Relaxed structures from a DFT study of H on N's site at the perfect basal screw dislocation in GaN (P63mc)

They can include metastable forms and reference structures, such as a clean host or a free molecule. Learned potentials proposed many of the starting structures, and made any amorphous part.

The defect in the dipole's cell (Ga288HN287), relaxed in r2SCAN:
576
Lattice="16.6421 -15.5336 1.5917 16.5744 15.5336 -1.592 0 0 12.7345" pbc="T T T"
N 23.26 7.474 -0.651
Ga 10.364 8.087 -0.64
Ga 23.25 5.537 -0.528
N 12.205 7.452 -0.482
Ga 21.42 8.106 -0.497
N 21.431 10.055 -0.487
Ga 12.21 10.672 -0.505
N 21.419 4.888 -0.37
Ga 12.22 5.501 -0.419
N 17.737 7.46 -0.399
Ga 15.896 8.093 -0.4
N 15.898 10.044 -0.412
Ga 17.736 10.683 -0.399
N 15.906 4.864 -0.308
Ga 17.741 5.509 -0.31
N 17.732 12.634 -0.33
Ga 15.892 13.269 -0.316
N 12.206 2.261 -0.18
Ga 21.364 2.939 -0.175
N 17.73 2.275 -0.118
Ga 15.895 2.914 -0.137
N 15.932 -0.318 0.142
Ga 17.762 0.327 0.12
N 21.441 -0.316 0.22
Ga 12.241 0.316 0.185
N 3.858 2.276 0.2
Ga 29.728 2.921 0.175
N 17.771 -2.903 0.323
Ga 15.931 -2.269 0.301
Ga 23.246 0.349 0.315
N 12.246 -2.921 0.394
Ga 21.459 -2.269 0.417
N 10.43 -0.325 0.381
Ga 10.414 -2.269 0.538
N 25.981 2.236 0.496
Ga 23.309 -4.846 0.642
N 23.298 -2.889 0.613
Ga 7.611 2.903 0.557
N 7.613 4.852 0.604
N 10.402 -5.502 0.665
Ga 26.031 5.531 0.696
N 27.011 -5.493 0.915
Ga 6.699 -4.845 0.949
N 9.43 7.442 0.939
Ga 24.194 8.109 0.918
N 6.69 -2.89 0.969
Ga 27.02 -2.272 1.021
N 24.212 4.869 1.036
Ga 9.444 5.489 0.958
N 20.496 7.469 1.112
Ga 13.134 8.086 1.117
N 13.138 10.034 1.092
Ga 20.501 10.686 1.121
N 28.854 -2.914 1.175
Ga 4.853 -2.268 1.175
N 27.036 -0.33 1.156
N 9.394 2.247 1.243
Ga 24.209 2.912 1.171
N 13.148 4.858 1.198
Ga 20.492 5.523 1.222
N 14.975 7.453 1.193
Ga 18.656 8.099 1.187
N 18.662 10.049 1.186
Ga 14.975 10.676 1.182
Ga 6.645 0.351 1.316
N 18.66 4.873 1.292
Ga 14.983 5.502 1.27
N 14.977 12.625 1.262
Ga 18.657 13.27 1.27
N 4.838 -0.317 1.385
N 32.532 -0.314 1.427
Ga 28.843 0.322 1.379
N 20.456 2.277 1.441
Ga 13.137 2.911 1.402
Ga 1.146 0.33 1.465
N 14.971 2.27 1.47
Ga 18.635 2.923 1.462
N 14.98 -13.26 1.701
Ga 18.677 -12.61 1.739
N 18.681 -0.317 1.741
Ga 15.002 0.321 1.717
N 13.177 -0.324 1.792
Ga 20.504 0.336 1.765
N 28.817 2.269 1.762
Ga 4.794 2.927 1.832
N 18.697 -10.66 1.904
Ga 15.015 -10.028 1.917
N 15.01 -2.908 1.91
Ga 18.69 -2.267 1.91
N 13.177 -10.668 1.99
Ga 20.534 -10.021 1.991
N 15.007 -8.078 1.993
Ga 18.694 -7.438 2.004
N 18.697 -5.488 1.998
Ga 15.01 -4.857 1.996
N 20.528 -2.903 2.007
Ga 13.171 -2.273 1.959
N 24.281 -0.305 2.013
Ga 9.446 0.319 1.964
N 6.59 2.243 2.019
Ga 27.002 2.925 2.012
N 20.533 -8.072 2.088
Ga 13.169 -7.441 2.067
N 13.171 -5.495 2.082
Ga 20.538 -4.855 2.067
N 9.464 -2.904 2.173
Ga 24.246 -2.256 2.214
N 27.001 4.87 2.219
Ga 6.663 5.487 2.186
N 9.455 -8.063 2.263
Ga 24.235 -7.451 2.291
N 24.24 -5.496 2.255
Ga 9.472 -4.853 2.27
N 7.631 -5.476 2.525
Ga 26.078 -4.859 2.495
N 23.263 7.452 2.527
Ga 10.366 8.078 2.544
N 26.068 -2.91 2.569
Ga 7.64 -2.254 2.551
N 10.389 4.849 2.593
Ga 23.267 5.499 2.639
Ga 26.053 0.332 2.748
N 12.207 7.447 2.702
Ga 21.427 8.1 2.689
N 21.433 10.051 2.698
Ga 12.21 10.664 2.678
N 3.922 -2.897 2.767
Ga 29.78 -2.273 2.795
N 7.686 -0.31 2.758
N 23.198 2.248 2.839
Ga 10.379 2.906 2.834
N 21.427 4.879 2.808
Ga 12.221 5.497 2.765
N 17.737 7.459 2.787
Ga 15.897 8.091 2.786
N 15.901 10.04 2.773
Ga 17.739 10.681 2.787
N 29.789 -0.324 2.946
N 15.904 4.864 2.877
Ga 17.738 5.51 2.877
N 17.739 12.631 2.855
Ga 15.9 13.265 2.87
N 2.078 -0.313 3.032
Ga 3.902 0.341 3.024
Ga 31.612 0.321 3.042
N 12.206 2.261 3.005
Ga 21.401 2.927 2.989
N 17.72 2.274 3.073
Ga 15.89 2.914 3.052
N 17.754 -13.258 3.306
Ga 15.924 -12.616 3.309
N 15.926 -0.319 3.328
Ga 17.754 0.326 3.309
N 21.443 -0.321 3.396
Ga 12.242 0.316 3.37
N 3.861 2.276 3.383
Ga 29.767 2.914 3.356
N 15.939 -10.668 3.492
Ga 17.775 -10.024 3.503
N 17.768 -2.904 3.51
Ga 15.929 -2.268 3.488
Ga 23.257 0.34 3.481
N 25.998 2.244 3.529
N 21.462 -10.657 3.585
Ga 12.256 -10.022 3.613
N 17.771 -8.075 3.59
Ga 15.932 -7.44 3.584
N 15.933 -5.491 3.59
Ga 17.773 -4.854 3.582
N 12.247 -2.916 3.579
Ga 21.459 -2.273 3.599
N 10.43 -0.324 3.566
N 12.24 -8.074 3.667
Ga 21.464 -7.444 3.695
N 21.467 -5.492 3.674
Ga 12.246 -4.861 3.681
Ga 10.413 -2.268 3.724
Ga 7.609 2.903 3.742
Ga 10.401 -7.437 3.837
Ga 23.307 -4.854 3.825
N 23.295 -2.9 3.791
N 7.612 4.852 3.789
N 23.301 -8.093 3.862
N 10.405 -5.489 3.852
Ga 26.05 5.503 3.853
N 27.013 -5.506 4.098
Ga 6.697 -4.838 4.138
Ga 9.444 5.488 4.143
N 9.43 7.44 4.124
Ga 24.2 8.092 4.095
N 6.689 -2.886 4.156
Ga 27.021 -2.276 4.198
N 24.227 4.849 4.211
N 27.042 -0.335 4.309
Ga 24.24 2.891 4.306
N 20.5 7.463 4.295
Ga 13.135 8.082 4.301
N 13.14 10.029 4.276
Ga 20.503 10.683 4.306
N 28.855 -2.924 4.358
Ga 4.851 -2.266 4.361
N 9.392 2.248 4.428
N 13.148 4.858 4.384
Ga 20.501 5.514 4.4
N 14.976 7.451 4.378
Ga 18.66 8.096 4.372
N 18.663 10.047 4.372
Ga 14.977 10.671 4.366
N 14.982 12.619 4.445
Ga 6.644 0.351 4.501
N 18.665 4.871 4.474
Ga 14.983 5.501 4.456
Ga 18.657 13.269 4.457
N 4.835 -0.316 4.571
N 32.547 -0.32 4.612
Ga 28.852 0.309 4.552
N 20.47 2.274 4.612
Ga 13.137 2.911 4.589
Ga 18.648 2.92 4.641
Ga 1.154 0.329 4.65
N 14.971 2.27 4.659
N 15.018 -13.265 4.889
Ga 18.681 -12.61 4.922
N 18.685 -0.317 4.923
Ga 15.001 0.32 4.904
Ga 20.512 0.334 4.945
N 28.836 2.254 4.919
N 13.176 -0.324 4.979
Ga 4.792 2.926 5.018
N 18.698 -10.66 5.089
Ga 15.022 -10.027 5.101
N 15.01 -2.909 5.096
Ga 13.171 -2.274 5.146
Ga 18.692 -2.268 5.094
Ga 9.445 0.319 5.149
Ga 27.021 2.921 5.083
N 13.19 -10.672 5.17
Ga 20.535 -10.021 5.176
N 15.011 -8.078 5.177
Ga 18.694 -7.439 5.19
N 18.697 -5.489 5.183
Ga 15.011 -4.858 5.182
N 20.529 -2.905 5.191
N 24.279 -0.322 5.176
N 6.588 2.243 5.205
N 20.534 -8.073 5.274
Ga 13.172 -7.443 5.252
N 13.173 -5.496 5.267
Ga 20.538 -4.857 5.251
N 9.461 -8.082 5.439
N 24.238 -5.501 5.438
N 9.463 -2.906 5.359
Ga 24.246 -2.267 5.389
N 27.014 4.857 5.383
Ga 6.662 5.488 5.371
Ga 24.234 -7.454 5.475
Ga 9.472 -4.856 5.458
N 7.632 -5.487 5.706
Ga 26.077 -4.87 5.674
N 26.066 -2.926 5.74
Ga 7.64 -2.254 5.737
N 23.269 7.441 5.706
Ga 10.365 8.081 5.73
N 10.389 4.849 5.777
Ga 23.278 5.486 5.807
N 7.686 -0.31 5.943
Ga 26.058 0.318 5.887
N 12.207 7.449 5.888
Ga 21.433 8.092 5.871
N 21.435 10.045 5.881
Ga 12.215 10.659 5.862
N 3.921 -2.899 5.952
Ga 29.786 -2.282 5.974
N 23.197 2.235 6.012
Ga 10.378 2.907 6.018
N 21.434 4.874 5.988
Ga 12.22 5.499 5.95
N 17.738 7.457 5.97
Ga 15.897 8.09 5.971
N 15.899 10.039 5.96
Ga 17.737 10.681 5.971
N 17.733 12.631 6.041
N 29.81 -0.337 6.115
N 15.908 4.863 6.062
Ga 17.743 5.506 6.06
Ga 15.892 13.265 6.057
N 2.075 -0.315 6.223
Ga 3.9 0.34 6.212
Ga 31.622 0.32 6.22
N 12.205 2.261 6.19
Ga 15.899 2.913 6.236
Ga 21.411 2.922 6.163
N 17.735 2.274 6.258
N 17.768 -13.259 6.493
Ga 15.941 -12.617 6.497
N 15.932 -0.319 6.513
Ga 17.763 0.326 6.493
N 25.989 2.236 6.547
Ga 29.767 2.907 6.521
N 21.448 -0.325 6.575
Ga 12.241 0.316 6.555
Ga 23.266 0.332 6.648
N 3.859 2.275 6.572
N 15.941 -10.667 6.679
Ga 17.776 -10.024 6.689
N 17.771 -2.903 6.696
Ga 15.931 -2.269 6.673
N 21.462 -10.657 6.77
Ga 12.263 -10.031 6.79
N 12.243 -8.083 6.849
N 17.772 -8.074 6.775
Ga 15.931 -7.443 6.771
N 15.934 -5.493 6.775
Ga 17.773 -4.854 6.767
N 12.245 -2.924 6.765
Ga 21.464 -2.273 6.781
N 10.43 -0.326 6.75
Ga 21.465 -7.442 6.88
N 21.469 -5.489 6.86
Ga 12.243 -4.873 6.868
Ga 10.413 -2.27 6.908
Ga 7.609 2.903 6.926
N 23.302 -8.092 7.048
Ga 10.399 -7.464 7.022
N 10.403 -5.508 7.037
Ga 23.31 -4.85 7.009
N 23.301 -2.897 6.976
N 7.613 4.852 6.973
Ga 26.067 5.432 7.043
N 27.012 -5.501 7.285
Ga 6.701 -4.848 7.321
N 6.69 -2.893 7.34
Ga 9.443 5.49 7.327
N 9.43 7.443 7.309
Ga 24.21 8.074 7.273
Ga 27.029 -2.299 7.358
N 27.079 -0.388 7.418
Ga 24.269 2.889 7.444
N 24.223 4.84 7.39
N 28.866 -2.934 7.54
Ga 4.854 -2.269 7.544
N 20.501 7.459 7.477
Ga 13.133 8.087 7.488
N 13.135 10.035 7.468
Ga 20.504 10.681 7.488
N 9.392 2.247 7.612
N 13.149 4.858 7.567
Ga 14.983 5.502 7.638
Ga 20.505 5.51 7.579
N 14.974 7.452 7.562
Ga 18.661 8.095 7.554
N 18.664 10.046 7.555
Ga 14.972 10.675 7.551
N 14.969 12.625 7.632
Ga 18.656 13.269 7.64
Ga 28.871 0.291 7.711
Ga 6.644 0.35 7.685
N 18.67 4.868 7.658
N 4.837 -0.318 7.755
N 32.531 -0.318 7.808
Ga 1.143 0.328 7.84
N 14.972 2.269 7.84
N 20.499 2.272 7.803
Ga 13.138 2.911 7.771
Ga 18.664 2.917 7.828
N 15.024 -13.267 8.065
Ga 18.677 -12.613 8.114
N 18.697 -0.315 8.109
Ga 15.002 0.32 8.087
Ga 20.529 0.33 8.13
N 28.866 2.233 8.073
N 13.177 -0.326 8.161
Ga 4.793 2.926 8.203
N 18.697 -10.662 8.276
Ga 15.014 -10.034 8.289
N 15.008 -2.913 8.279
Ga 13.171 -2.275 8.328
Ga 18.697 -2.266 8.278
N 24.298 -0.303 8.344
Ga 9.445 0.319 8.332
Ga 26.964 2.644 8.269
N 13.181 -10.682 8.356
Ga 20.534 -10.021 8.362
N 15.008 -8.084 8.362
Ga 13.163 -7.464 8.442
Ga 18.695 -7.438 8.374
N 18.7 -5.487 8.367
Ga 15.007 -4.864 8.366
Ga 20.541 -4.851 8.436
N 20.536 -2.898 8.378
N 6.589 2.242 8.389
N 20.535 -8.072 8.458
N 13.17 -5.511 8.454
N 9.463 -2.91 8.541
N 9.469 -8.13 8.628
N 24.243 -5.492 8.624
Ga 9.472 -4.861 8.639
Ga 24.259 -2.245 8.568
N 26.964 4.695 8.601
Ga 6.663 5.49 8.554
Ga 24.236 -7.447 8.66
N 7.637 -5.501 8.888
Ga 26.081 -4.852 8.862
N 26.076 -2.901 8.929
Ga 7.641 -2.257 8.92
Ga 26.132 0.413 8.948
N 23.267 7.446 8.885
Ga 10.364 8.086 8.914
N 10.389 4.85 8.961
Ga 23.269 5.495 8.983
Ga 12.2 10.682 9.047
N 3.921 -2.901 9.135
N 7.687 -0.312 9.126
Ga 12.22 5.5 9.133
N 12.204 7.45 9.071
Ga 21.431 8.095 9.051
N 15.899 10.043 9.143
N 21.435 10.047 9.064
Ga 29.77 -2.275 9.164
N 23.302 2.269 9.247
Ga 10.379 2.907 9.201
N 15.908 4.864 9.244
N 21.435 4.87 9.172
Ga 17.743 5.507 9.241
N 17.738 7.457 9.152
Ga 15.897 8.093 9.153
Ga 17.737 10.682 9.153
N 17.731 12.632 9.223
Ga 15.891 13.269 9.237
N 29.764 -0.325 9.326
Ga 21.44 2.919 9.347
N 2.075 -0.315 9.405
Ga 3.899 0.34 9.394
Ga 31.59 0.321 9.414
N 12.206 2.261 9.372
N 17.732 2.273 9.434
Ga 15.898 2.914 9.416
N 17.75 -13.259 9.684
Ga 15.914 -12.624 9.69
N 15.933 -0.319 9.695
Ga 12.241 0.316 9.737
Ga 17.764 0.326 9.674
Ga 29.697 2.905 9.717
N 21.485 -0.303 9.764
Ga 23.322 0.349 9.841
N 3.857 2.275 9.754
N 15.935 -10.674 9.866
Ga 17.77 -10.027 9.873
Ga 17.773 -4.853 9.95
N 12.245 -2.923 9.947
N 17.771 -2.902 9.877
Ga 15.931 -2.27 9.854
N 10.43 -0.326 9.933
N 21.463 -10.657 9.954
Ga 12.215 -10.095 9.978
N 12.225 -8.125 10.035
N 17.77 -8.076 9.958
Ga 15.93 -7.445 9.953
N 15.935 -5.495 9.958
N 21.474 -5.485 10.043
Ga 12.241 -4.87 10.047
Ga 21.475 -2.259 9.964
Ga 21.467 -7.439 10.064
Ga 10.413 -2.27 10.09
Ga 7.61 2.904 10.109
N 23.303 -8.089 10.231
Ga 10.396 -7.464 10.197
N 10.403 -5.511 10.217
Ga 23.314 -4.84 10.193
N 23.312 -2.881 10.16
N 7.614 4.853 10.156
Ga 26.038 5.462 10.206
N 27.008 -5.496 10.47
Ga 6.702 -4.852 10.5
N 6.691 -2.896 10.521
Ga 9.444 5.491 10.51
N 9.43 7.444 10.491
Ga 24.2 8.081 10.457
Ga 26.995 -2.223 10.555
N 24.184 4.907 10.599
N 13.134 10.041 10.641
N 28.829 -2.898 10.728
Ga 4.854 -2.27 10.726
N 26.98 -0.255 10.679
H 25.678 2.586 10.675
N 13.149 4.859 10.75
N 14.973 7.454 10.744
N 20.501 7.463 10.658
Ga 13.133 8.091 10.667
Ga 18.66 8.097 10.736
N 18.663 10.047 10.737
Ga 14.971 10.681 10.732
Ga 20.502 10.685 10.669
N 9.393 2.247 10.795
Ga 24.052 2.998 10.837
N 18.667 4.872 10.84
Ga 14.983 5.504 10.82
Ga 20.502 5.514 10.762
N 14.965 12.632 10.812
Ga 18.656 13.271 10.821
N 4.838 -0.318 10.937
Ga 28.8 0.333 10.919
Ga 6.645 0.35 10.867
N 32.529 -0.315 10.985
Ga 1.142 0.33 11.019
N 14.972 2.269 11.021
N 20.487 2.281 10.975
Ga 13.138 2.912 10.953
Ga 18.655 2.921 11.002
N 14.971 -13.263 11.269
Ga 18.675 -12.612 11.295
N 13.177 -0.325 11.343
N 18.698 -0.313 11.288
Ga 15.002 0.32 11.268
Ga 20.528 0.339 11.305
N 28.701 2.29 11.308
Ga 4.794 2.927 11.384
N 13.168 -10.685 11.548
N 18.697 -10.661 11.458
Ga 15.004 -10.036 11.466
Ga 20.534 -10.02 11.544
N 15.003 -8.085 11.543
N 18.7 -5.487 11.549
Ga 15.007 -4.862 11.547
N 15.008 -2.912 11.461
Ga 13.171 -2.275 11.51
Ga 18.698 -2.264 11.459
Ga 9.446 0.319 11.515
N 20.534 -8.071 11.64
Ga 13.161 -7.459 11.61
Ga 18.695 -7.438 11.556
N 13.169 -5.508 11.63
Ga 20.542 -4.85 11.617
N 20.537 -2.897 11.555
N 24.276 -0.284 11.587
N 6.589 2.242 11.571
N 9.463 -2.909 11.723
Ga 26.937 3.006 11.738
Ga 6.663 5.49 11.736
N 9.461 -8.111 11.802
Ga 24.236 -7.444 11.843
N 24.243 -5.488 11.807
Ga 9.471 -4.859 11.82
Ga 24.244 -2.243 11.768
N 26.982 4.912 11.8
Ga 26.079 -4.843 12.043
N 7.634 -5.496 12.072
N 26.07 -2.886 12.117
Ga 7.641 -2.256 12.101
N 10.39 4.85 12.143
N 3.92 -2.898 12.317
Ga 29.767 -2.258 12.341
N 7.687 -0.312 12.308
Ga 26.042 0.319 12.33
N 23.16 2.269 12.447
Ga 10.38 2.907 12.384
N 29.763 -0.303 12.491
N 2.075 -0.313 12.584
Ga 3.9 0.34 12.575
Ga 31.595 0.324 12.589
N 17.747 -13.257 12.862
Ga 15.914 -12.616 12.863
N 15.933 -10.668 13.044
N 21.463 -10.656 13.136
Ga 17.77 -10.025 13.053
N 17.769 -8.075 13.14
Ga 15.928 -7.443 13.133
N 15.933 -5.493 13.139
Ga 17.773 -4.854 13.131
Ga 12.254 -10.02 13.162
N 12.237 -8.077 13.219
Ga 21.465 -7.441 13.246
N 21.47 -5.487 13.225
Ga 12.243 -4.87 13.228
N 23.302 -8.09 13.413
Ga 10.393 -7.454 13.378
